Relaxed structures from a DFT study of the aqueous cleavage of the Si-O bond of Si(OSiH3)3-OSiH3 (a cluster model of SiO2) by H3PO4; 3 further explicit waters

They can include metastable forms and fragments. Learned potentials proposed many of the starting structures.

The reactants' complex (21 H, 11 O, 1 P and 5 Si atoms, singlet), relaxed in B3LYP-D4 in a continuum of water:
38
pbc="F F F"
Si -4.139 1.191 1.951
O -2.803 0.296 1.57
Si -1.418 0.126 0.766
O -1.474 -1.107 -0.263
Si -1.521 -2.726 -0.578
O -0.222 -0.143 1.852
Si 0.006 0.148 3.485
O -1.062 1.489 -0.044
Si -1.145 2.133 -1.579
O 1.937 -1.298 0.605
P 2.681 -0.237 -0.313
O 1.622 0.338 -1.312
O 3.084 0.984 0.576
O 3.862 -0.892 -0.925
O 1.049 -1.153 -3.314
O 3.357 -2.548 -3.055
O 1.226 2.595 1.356
H -4.246 1.256 3.425
H -3.996 2.553 1.386
H -5.332 0.525 1.382
H -1.103 -2.921 -1.984
H -0.598 -3.437 0.334
H -2.905 -3.219 -0.39
H -0.626 1.437 3.84
H -0.614 -0.954 4.254
H 1.465 0.183 3.71
H -1.1 1.052 -2.585
H -0.004 3.058 -1.732
H -2.421 2.877 -1.697
H 1.152 -0.943 1.088
H 0.404 2.345 0.891
H 2.343 1.619 0.878
H 1.848 -1.744 -3.331
H 1.338 -0.275 -2.086
H 3.643 -1.982 -2.298
H 4.011 -2.394 -3.753
H 0.289 -1.742 -3.187
H 1.41 3.507 1.079

The products' complex (21 H, 11 O, 1 P and 5 Si atoms, singlet), relaxed in B3LYP-D4 in a continuum of water:
38
pbc="F F F"
Si 1.565 2.494 -0.523
O 0.877 1.031 -0.857
Si 0.583 -0.503 -0.492
O 0.619 -1.422 -1.802
Si -0.102 -2.41 -2.913
O 1.673 -1.068 0.579
Si 3.01 -2.067 0.509
O -1.742 0.283 -3.162
Si -0.951 1.634 -3.673
O -1.864 1.643 0.803
P -2.238 0.184 0.403
O -2.969 -0.534 1.573
O -3.05 0.177 -0.839
O -0.877 -0.611 0.25
O -1.632 -1.199 3.633
O -0.295 2.115 2.745
O 0.893 -0.286 3.183
H 2.49 2.346 0.624
H 2.309 2.932 -1.725
H 0.502 3.468 -0.203
H -1.523 -2.622 -2.568
H 0.048 -1.828 -4.262
H 0.615 -3.707 -2.86
H 3.969 -1.527 -0.48
H 3.597 -2.068 1.865
H 2.583 -3.429 0.12
H 0.454 1.286 -3.991
H -0.981 2.699 -2.64
H -1.591 2.154 -4.909
H -1.245 1.802 1.615
H -2.412 -0.797 2.405
H -2.267 0.285 -2.32
H -0.684 -0.941 3.509
H -1.628 -2.164 3.73
H 0.187 1.28 2.971
H -0.783 2.357 3.547
H 1.251 -0.589 2.323
H 1.608 -0.398 3.829

An intermediate (21 H, 11 O, 1 P and 5 Si atoms, singlet), relaxed in B3LYP-D4 in a continuum of water:
38
pbc="F F F"
Si -3.95 -0.217 0.71
O -2.467 0.469 0.707
Si -0.855 -0.152 0.524
O -1.381 -1.718 0.368
Si -0.65 -3.186 0.208
O -0.403 0.434 2.033
Si -1.27 1.369 3.095
O -0.62 0.79 -0.863
Si -1.629 1.985 -1.444
O 2.103 -0.586 2.462
P 2.228 -0.431 0.888
O 0.856 -0.752 0.281
O 2.528 1.115 0.727
O 3.31 -1.299 0.349
O 1.298 0.235 -2.557
O 2.574 -1.917 -2.199
O 3.077 1.988 -1.762
H -4.252 -0.905 -0.572
H -4.11 -1.195 1.817
H -4.945 0.869 0.9
H 0.077 -3.302 -1.079
H 0.277 -3.466 1.329
H -1.738 -4.195 0.226
H -1.647 2.67 2.499
H -2.473 0.669 3.602
H -0.35 1.611 4.234
H -2.918 1.447 -1.933
H -0.891 2.557 -2.598
H -1.848 3.049 -0.441
H 1.216 -0.254 2.735
H 2.887 2.927 -1.927
H 2.746 1.43 -0.193
H 1.989 -2.691 -2.172
H 0.571 0.359 -1.862
H 2.905 -1.806 -1.269
H 1.771 -0.687 -2.413
H 1.99 0.939 -2.353
H 3.993 1.846 -2.057

An intermediate (21 H, 11 O, 1 P and 5 Si atoms, singlet), relaxed in B3LYP-D4 in a continuum of water:
38
pbc="F F F"
Si 0.479 -3.08 -1.699
O -0.336 -2.169 -0.586
Si -0.536 -0.453 -0.532
O 0.687 -0.156 -1.584
Si 1.29 1.017 -2.572
O -2.104 -0.446 -1.028
Si -3.257 -1.593 -1.325
O -0.784 1.473 -0.376
Si -2.201 2.302 -0.754
O 0.349 -0.733 3.542
P 0.496 -1.263 2.168
O 1.975 -1.419 1.667
O -0.121 -2.708 2.036
O -0.236 -0.356 1.122
O -0.044 2.006 3.595
O 0.896 2.556 1.115
O 3.124 0.849 1.036
H 0.081 -2.725 -3.082
H 0.115 -4.494 -1.436
H 1.946 -2.93 -1.554
H 2.006 2.046 -1.783
H 0.201 1.653 -3.35
H 2.239 0.354 -3.495
H -4.48 -0.862 -1.726
H -3.524 -2.386 -0.103
H -2.833 -2.493 -2.423
H -2.518 2.128 -2.184
H -3.322 1.873 0.107
H -1.882 3.722 -0.478
H -0.071 1.952 0.253
H 2.453 -0.556 1.444
H -0.328 -2.882 1.082
H 0.47 2.39 4.321
H 0.571 2.407 2.044
H 1.716 2.018 1.049
H 0.1 1.032 3.662
H 3.819 1.119 1.658
H 3.563 0.805 0.17
